Relaxed structures from a DFT study of the reaction O2 → O* + O* (dissociative adsorption) on bare Rh(111)

They can include metastable forms and reference structures, such as a clean host or a free molecule. Learned potentials proposed many of the starting structures, and made any amorphous part.

A slab (O2Rh64, net moment 1.5 μB), relaxed in r2SCAN+rVV10 with the first 32 atoms held:
66
Lattice="10.7142 0 0 -5.3571 9.2788 0 0 0 20" pbc="T T F"
Rh 0 1.546 6
Rh 2.679 1.546 6
Rh 5.357 1.546 6
Rh 8.036 1.546 6
Rh -1.339 3.866 6
Rh 1.339 3.866 6
Rh 4.018 3.866 6
Rh 6.696 3.866 6
Rh -2.679 6.186 6
Rh 0 6.186 6
Rh 2.679 6.186 6
Rh 5.357 6.186 6
Rh -4.018 8.506 6
Rh -1.339 8.506 6
Rh 1.339 8.506 6
Rh 4.018 8.506 6
Rh 1.339 0.773 8.187
Rh 4.018 0.773 8.187
Rh 6.696 0.773 8.187
Rh 9.375 0.773 8.187
Rh 0 3.093 8.187
Rh 2.679 3.093 8.187
Rh 5.357 3.093 8.187
Rh 8.036 3.093 8.187
Rh -1.339 5.413 8.187
Rh 1.339 5.413 8.187
Rh 4.018 5.413 8.187
Rh 6.696 5.413 8.187
Rh -2.679 7.732 8.187
Rh 0 7.732 8.187
Rh 2.679 7.732 8.187
Rh 5.357 7.732 8.187
Rh 0 0 10.337
Rh 2.683 0.002 10.328
Rh 5.36 0.008 10.338
Rh 8.031 0 10.338
Rh -1.338 2.322 10.335
Rh 4.026 2.318 10.338
Rh -2.676 4.639 10.335
Rh 0 4.639 10.339
Rh 2.68 4.633 10.341
Rh 5.355 4.635 10.338
Rh -4.018 6.96 10.337
Rh 1.335 6.963 10.341
Rh 4.015 6.958 10.338
Rh 1.363 2.308 10.375
Rh 6.686 2.314 10.357
Rh -1.338 6.986 10.376
Rh -0.018 1.546 12.496
Rh 8.04 1.546 12.492
Rh -1.341 3.865 12.496
Rh 1.336 3.86 12.5
Rh 4.007 3.888 12.494
Rh 6.698 3.87 12.493
Rh -2.688 6.17 12.496
Rh -0.007 6.186 12.5
Rh 2.67 6.181 12.496
Rh 5.349 6.179 12.496
Rh -4.068 8.477 12.489
Rh 1.352 8.486 12.495
Rh 4.008 8.502 12.496
Rh 2.651 1.511 12.566
Rh 5.379 1.559 12.569
Rh -1.384 8.499 12.565
O 3.574 0.516 14.158
O 4.777 1.209 14.402

A slab (O2Rh64, net moment 1.8 μB), relaxed in r2SCAN+rVV10 with the first 32 atoms held:
66
Lattice="10.7142 0 0 -5.3571 9.2788 0 0 0 20" pbc="T T F"
Rh 0 1.546 6
Rh 2.679 1.546 6
Rh 5.357 1.546 6
Rh 8.036 1.546 6
Rh -1.339 3.866 6
Rh 1.339 3.866 6
Rh 4.018 3.866 6
Rh 6.696 3.866 6
Rh -2.679 6.186 6
Rh 0 6.186 6
Rh 2.679 6.186 6
Rh 5.357 6.186 6
Rh -4.018 8.506 6
Rh -1.339 8.506 6
Rh 1.339 8.506 6
Rh 4.018 8.506 6
Rh 1.339 0.773 8.187
Rh 4.018 0.773 8.187
Rh 6.696 0.773 8.187
Rh 9.375 0.773 8.187
Rh 0 3.093 8.187
Rh 2.679 3.093 8.187
Rh 5.357 3.093 8.187
Rh 8.036 3.093 8.187
Rh -1.339 5.413 8.187
Rh 1.339 5.413 8.187
Rh 4.018 5.413 8.187
Rh 6.696 5.413 8.187
Rh -2.679 7.732 8.187
Rh 0 7.732 8.187
Rh 2.679 7.732 8.187
Rh 5.357 7.732 8.187
Rh 2.681 0 10.334
Rh 8.033 0.002 10.34
Rh 10.712 -0.001 10.337
Rh 1.341 2.322 10.334
Rh 4.012 2.316 10.327
Rh 9.369 2.32 10.337
Rh 0.009 4.643 10.334
Rh 8.027 4.634 10.333
Rh -1.332 6.965 10.334
Rh 1.343 6.961 10.343
Rh 4.018 6.956 10.34
Rh 6.693 6.954 10.337
Rh 5.355 0.023 10.371
Rh 6.677 2.308 10.36
Rh 2.697 4.626 10.371
Rh 5.338 4.628 10.36
Rh -0.006 1.549 12.494
Rh 2.635 1.522 12.474
Rh 8.055 1.546 12.498
Rh -1.327 3.871 12.492
Rh 1.33 3.869 12.495
Rh 6.75 3.897 12.48
Rh -2.668 6.194 12.492
Rh 0.003 6.188 12.495
Rh 2.68 6.194 12.5
Rh 5.366 6.203 12.499
Rh -4.018 8.5 12.494
Rh -1.341 8.496 12.495
Rh 1.347 8.503 12.501
Rh 4.02 8.507 12.499
Rh 5.358 1.568 12.608
Rh 4.036 3.857 12.609
O 5.03 2.119 14.452
O 4.352 3.297 14.453

A slab (O2Rh64, net moment 1.3 μB), relaxed in r2SCAN+rVV10 with the first 32 atoms held:
66
Lattice="10.7142 0 0 -5.3571 9.2788 0 0 0 20" pbc="T T F"
Rh 0 1.546 6
Rh 2.679 1.546 6
Rh 5.357 1.546 6
Rh 8.036 1.546 6
Rh -1.339 3.866 6
Rh 1.339 3.866 6
Rh 4.018 3.866 6
Rh 6.696 3.866 6
Rh -2.679 6.186 6
Rh 0 6.186 6
Rh 2.679 6.186 6
Rh 5.357 6.186 6
Rh -4.018 8.506 6
Rh -1.339 8.506 6
Rh 1.339 8.506 6
Rh 4.018 8.506 6
Rh 1.339 0.773 8.187
Rh 4.018 0.773 8.187
Rh 6.696 0.773 8.187
Rh 9.375 0.773 8.187
Rh 0 3.093 8.187
Rh 2.679 3.093 8.187
Rh 5.357 3.093 8.187
Rh 8.036 3.093 8.187
Rh -1.339 5.413 8.187
Rh 1.339 5.413 8.187
Rh 4.018 5.413 8.187
Rh 6.696 5.413 8.187
Rh -2.679 7.732 8.187
Rh 0 7.732 8.187
Rh 2.679 7.732 8.187
Rh 5.357 7.732 8.187
Rh 2.678 0.002 10.34
Rh 10.711 0.002 10.339
Rh 1.334 2.319 10.341
Rh 4.019 2.32 10.342
Rh 6.687 2.325 10.312
Rh -0.011 4.635 10.335
Rh 2.681 4.639 10.332
Rh 5.358 4.638 10.342
Rh -1.343 6.961 10.343
Rh 1.338 6.97 10.335
Rh 4.016 6.965 10.34
Rh 6.695 6.959 10.34
Rh 5.357 0.019 10.363
Rh 8.032 0.022 10.36
Rh 9.354 2.312 10.36
Rh 8.019 4.63 10.365
Rh 0.024 1.546 12.499
Rh 2.673 1.545 12.499
Rh -1.315 3.884 12.495
Rh 1.341 3.871 12.494
Rh 3.985 3.885 12.482
Rh -2.683 6.186 12.498
Rh 0 6.185 12.494
Rh 2.675 6.182 12.493
Rh 5.356 6.193 12.499
Rh -4.012 8.503 12.5
Rh -1.339 8.511 12.499
Rh 1.336 8.474 12.494
Rh 4.031 8.485 12.499
Rh 8.079 1.522 12.568
Rh 5.371 1.554 12.564
Rh 6.696 3.854 12.561
O 6.251 2.582 14.153
O 7.455 1.883 14.39

A slab (O2Rh64, net moment 1.5 μB), relaxed in r2SCAN+rVV10 with the first 32 atoms held:
66
Lattice="10.7142 0 0 -5.3571 9.2788 0 0 0 20" pbc="T T F"
Rh 0 1.546 6
Rh 2.679 1.546 6
Rh 5.357 1.546 6
Rh 8.036 1.546 6
Rh -1.339 3.866 6
Rh 1.339 3.866 6
Rh 4.018 3.866 6
Rh 6.696 3.866 6
Rh -2.679 6.186 6
Rh 0 6.186 6
Rh 2.679 6.186 6
Rh 5.357 6.186 6
Rh -4.018 8.506 6
Rh -1.339 8.506 6
Rh 1.339 8.506 6
Rh 4.018 8.506 6
Rh 1.339 0.773 8.187
Rh 4.018 0.773 8.187
Rh 6.696 0.773 8.187
Rh 9.375 0.773 8.187
Rh 0 3.093 8.187
Rh 2.679 3.093 8.187
Rh 5.357 3.093 8.187
Rh 8.036 3.093 8.187
Rh -1.339 5.413 8.187
Rh 1.339 5.413 8.187
Rh 4.018 5.413 8.187
Rh 6.696 5.413 8.187
Rh -2.679 7.732 8.187
Rh 0 7.732 8.187
Rh 2.679 7.732 8.187
Rh 5.357 7.732 8.187
Rh 2.683 0.004 10.341
Rh 8.036 0.001 10.337
Rh -1.34 2.319 10.337
Rh 1.344 2.32 10.338
Rh 4.015 2.327 10.338
Rh 6.692 2.322 10.328
Rh -0.002 4.641 10.335
Rh 5.349 4.638 10.338
Rh -1.34 6.959 10.339
Rh 1.337 6.959 10.335
Rh 4.02 6.955 10.338
Rh 6.695 6.953 10.342
Rh -5.355 9.278 10.338
Rh 5.355 0.027 10.376
Rh 2.689 4.633 10.357
Rh 8.011 4.627 10.375
Rh 0.01 1.543 12.496
Rh 2.665 1.527 12.494
Rh 8.085 1.518 12.489
Rh -1.322 3.866 12.497
Rh 1.335 3.866 12.492
Rh -2.676 6.18 12.5
Rh 0.001 6.185 12.495
Rh 2.677 6.19 12.492
Rh 5.368 6.208 12.495
Rh -4.009 8.5 12.497
Rh -1.333 8.506 12.5
Rh 1.348 8.49 12.497
Rh 4.026 8.499 12.496
Rh 5.401 1.54 12.565
Rh 6.724 3.831 12.565
Rh 3.996 3.879 12.569
O 5.8 2.838 14.158
O 4.599 3.533 14.402

A slab (O2Rh64, net moment 1.4 μB), relaxed in r2SCAN+rVV10 with the first 32 atoms held:
66
Lattice="10.7142 0 0 -5.3571 9.2788 0 0 0 20" pbc="T T F"
Rh 0 1.546 6
Rh 2.679 1.546 6
Rh 5.357 1.546 6
Rh 8.036 1.546 6
Rh -1.339 3.866 6
Rh 1.339 3.866 6
Rh 4.018 3.866 6
Rh 6.696 3.866 6
Rh -2.679 6.186 6
Rh 0 6.186 6
Rh 2.679 6.186 6
Rh 5.357 6.186 6
Rh -4.018 8.506 6
Rh -1.339 8.506 6
Rh 1.339 8.506 6
Rh 4.018 8.506 6
Rh 1.339 0.773 8.187
Rh 4.018 0.773 8.187
Rh 6.696 0.773 8.187
Rh 9.375 0.773 8.187
Rh 0 3.093 8.187
Rh 2.679 3.093 8.187
Rh 5.357 3.093 8.187
Rh 8.036 3.093 8.187
Rh -1.339 5.413 8.187
Rh 1.339 5.413 8.187
Rh 4.018 5.413 8.187
Rh 6.696 5.413 8.187
Rh -2.679 7.732 8.187
Rh 0 7.732 8.187
Rh 2.679 7.732 8.187
Rh 5.357 7.732 8.187
Rh 0 0.003 10.34
Rh 2.678 0.004 10.323
Rh 5.359 0 10.332
Rh -1.338 2.323 10.336
Rh 4.015 2.326 10.339
Rh 0.007 4.638 10.349
Rh 2.679 4.637 10.306
Rh 5.347 4.637 10.348
Rh 8.036 4.635 10.342
Rh -1.336 6.972 10.349
Rh 1.342 6.952 10.347
Rh 4.012 6.95 10.349
Rh 6.694 6.959 10.331
Rh 2.676 9.277 10.336
Rh 1.358 2.323 10.372
Rh 6.682 2.313 10.356
Rh 0.006 1.55 12.498
Rh 8.028 1.547 12.496
Rh -1.34 3.862 12.501
Rh 6.685 3.853 12.498
Rh -2.675 6.192 12.492
Rh -0.039 6.215 12.49
Rh 5.401 6.199 12.488
Rh -4.067 8.48 12.491
Rh 1.385 8.483 12.496
Rh 4.014 8.511 12.498
Rh 2.663 1.504 12.562
Rh 5.374 1.559 12.576
Rh 1.307 3.842 12.573
Rh 4.04 3.899 12.566
Rh 2.672 6.225 12.581
Rh -1.339 8.481 12.576
O 4.029 0.754 13.795
O 2.658 4.65 13.762

A slab (O2Rh64, net moment 0.9 μB), relaxed in r2SCAN+rVV10 with the first 32 atoms held:
66
Lattice="10.7142 0 0 -5.3571 9.2788 0 0 0 20" pbc="T T F"
Rh 0 1.546 6
Rh 2.679 1.546 6
Rh 5.357 1.546 6
Rh 8.036 1.546 6
Rh -1.339 3.866 6
Rh 1.339 3.866 6
Rh 4.018 3.866 6
Rh 6.696 3.866 6
Rh -2.679 6.186 6
Rh 0 6.186 6
Rh 2.679 6.186 6
Rh 5.357 6.186 6
Rh -4.018 8.506 6
Rh -1.339 8.506 6
Rh 1.339 8.506 6
Rh 4.018 8.506 6
Rh 1.339 0.773 8.187
Rh 4.018 0.773 8.187
Rh 6.696 0.773 8.187
Rh 9.375 0.773 8.187
Rh 0 3.093 8.187
Rh 2.679 3.093 8.187
Rh 5.357 3.093 8.187
Rh 8.036 3.093 8.187
Rh -1.339 5.413 8.187
Rh 1.339 5.413 8.187
Rh 4.018 5.413 8.187
Rh 6.696 5.413 8.187
Rh -2.679 7.732 8.187
Rh 0 7.732 8.187
Rh 2.679 7.732 8.187
Rh 5.357 7.732 8.187
Rh 0 0.001 10.332
Rh 2.686 0.008 10.346
Rh 8.028 0.009 10.346
Rh 1.346 2.319 10.347
Rh 4.022 2.321 10.319
Rh 6.691 2.321 10.319
Rh 9.368 2.319 10.347
Rh 0 4.636 10.326
Rh 2.684 4.634 10.342
Rh 8.03 4.634 10.342
Rh -1.342 6.965 10.334
Rh 1.342 6.965 10.334
Rh 4.02 6.958 10.339
Rh 6.694 6.958 10.339
Rh 5.357 0.02 10.368
Rh 5.357 4.621 10.36
Rh 0 1.537 12.5
Rh -1.304 3.886 12.484
Rh 1.304 3.887 12.484
Rh -2.685 6.186 12.498
Rh 0 6.191 12.492
Rh 2.684 6.186 12.498
Rh 5.357 6.188 12.499
Rh -4.019 8.508 12.499
Rh -1.338 8.466 12.494
Rh 1.337 8.467 12.494
Rh 4.018 8.508 12.499
Rh 2.635 1.519 12.564
Rh 8.079 1.519 12.564
Rh 3.99 3.92 12.571
Rh 6.723 3.922 12.572
Rh 5.357 1.516 12.681
O 3.892 2.381 13.776
O 6.823 2.382 13.775

A slab (O2Rh64, net moment 1.9 μB), relaxed in r2SCAN+rVV10 with the first 32 atoms held:
66
Lattice="10.7142 0 0 -5.3571 9.2788 0 0 0 20" pbc="T T F"
Rh 0 1.546 6
Rh 2.679 1.546 6
Rh 5.357 1.546 6
Rh 8.036 1.546 6
Rh -1.339 3.866 6
Rh 1.339 3.866 6
Rh 4.018 3.866 6
Rh 6.696 3.866 6
Rh -2.679 6.186 6
Rh 0 6.186 6
Rh 2.679 6.186 6
Rh 5.357 6.186 6
Rh -4.018 8.506 6
Rh -1.339 8.506 6
Rh 1.339 8.506 6
Rh 4.018 8.506 6
Rh 1.339 0.773 8.187
Rh 4.018 0.773 8.187
Rh 6.696 0.773 8.187
Rh 9.375 0.773 8.187
Rh 0 3.093 8.187
Rh 2.679 3.093 8.187
Rh 5.357 3.093 8.187
Rh 8.036 3.093 8.187
Rh -1.339 5.413 8.187
Rh 1.339 5.413 8.187
Rh 4.018 5.413 8.187
Rh 6.696 5.413 8.187
Rh -2.679 7.732 8.187
Rh 0 7.732 8.187
Rh 2.679 7.732 8.187
Rh 5.357 7.732 8.187
Rh 2.683 0.003 10.337
Rh 8.034 0 10.325
Rh 10.711 0.001 10.336
Rh 1.34 2.32 10.338
Rh 6.696 2.32 10.327
Rh -0.002 4.638 10.338
Rh 5.356 4.638 10.325
Rh -1.339 6.959 10.338
Rh 4.018 6.959 10.339
Rh 6.695 6.956 10.336
Rh 5.359 0.013 10.359
Rh 4.03 2.315 10.359
Rh 9.359 2.313 10.357
Rh 2.686 4.631 10.352
Rh 8.022 4.629 10.357
Rh 1.335 6.97 10.352
Rh 2.638 1.516 12.497
Rh -0.01 1.555 12.497
Rh -1.355 3.857 12.494
Rh 1.344 3.865 12.493
Rh -2.677 6.173 12.497
Rh 0.002 6.19 12.493
Rh 2.676 6.184 12.492
Rh 5.356 6.234 12.492
Rh -4.012 8.509 12.497
Rh -1.386 8.486 12.498
Rh 4.058 8.481 12.491
Rh 8.088 1.532 12.577
Rh 3.979 3.889 12.564
Rh 6.71 3.919 12.577
Rh 1.34 8.461 12.564
Rh 5.333 1.533 12.673
O 6.789 0.701 13.797
O 5.34 3.21 13.797

A slab (O2Rh64, net moment 1.9 μB), relaxed in r2SCAN+rVV10 with the first 32 atoms held:
66
Lattice="10.7142 0 0 -5.3571 9.2788 0 0 0 20" pbc="T T F"
Rh 0 1.546 6
Rh 2.679 1.546 6
Rh 5.357 1.546 6
Rh 8.036 1.546 6
Rh -1.339 3.866 6
Rh 1.339 3.866 6
Rh 4.018 3.866 6
Rh 6.696 3.866 6
Rh -2.679 6.186 6
Rh 0 6.186 6
Rh 2.679 6.186 6
Rh 5.357 6.186 6
Rh -4.018 8.506 6
Rh -1.339 8.506 6
Rh 1.339 8.506 6
Rh 4.018 8.506 6
Rh 1.339 0.773 8.187
Rh 4.018 0.773 8.187
Rh 6.696 0.773 8.187
Rh 9.375 0.773 8.187
Rh 0 3.093 8.187
Rh 2.679 3.093 8.187
Rh 5.357 3.093 8.187
Rh 8.036 3.093 8.187
Rh -1.339 5.413 8.187
Rh 1.339 5.413 8.187
Rh 4.018 5.413 8.187
Rh 6.696 5.413 8.187
Rh -2.679 7.732 8.187
Rh 0 7.732 8.187
Rh 2.679 7.732 8.187
Rh 5.357 7.732 8.187
Rh 0.002 0.003 10.336
Rh 8.033 0.002 10.336
Rh -1.339 2.32 10.339
Rh 1.34 2.321 10.325
Rh 4.018 2.319 10.326
Rh 6.695 2.321 10.325
Rh -4.018 6.958 10.338
Rh -1.34 6.961 10.338
Rh 1.339 6.958 10.338
Rh 4.018 6.954 10.338
Rh 2.68 0.017 10.357
Rh 5.355 0.017 10.357
Rh 0.011 4.637 10.352
Rh 2.688 4.631 10.359
Rh 5.347 4.631 10.359
Rh 8.024 4.637 10.352
Rh -0.042 1.524 12.492
Rh 8.077 1.524 12.491
Rh -1.34 3.869 12.493
Rh -2.682 6.182 12.494
Rh 0.003 6.182 12.493
Rh 2.684 6.236 12.497
Rh 5.351 6.236 12.498
Rh -4.006 8.51 12.497
Rh -1.339 8.523 12.494
Rh 1.327 8.51 12.496
Rh 4.018 8.499 12.496
Rh 2.639 1.509 12.576
Rh 5.396 1.508 12.577
Rh 1.301 3.887 12.563
Rh 6.735 3.888 12.564
Rh 4.017 3.893 12.673
O 2.568 3.048 13.798
O 5.467 3.048 13.797
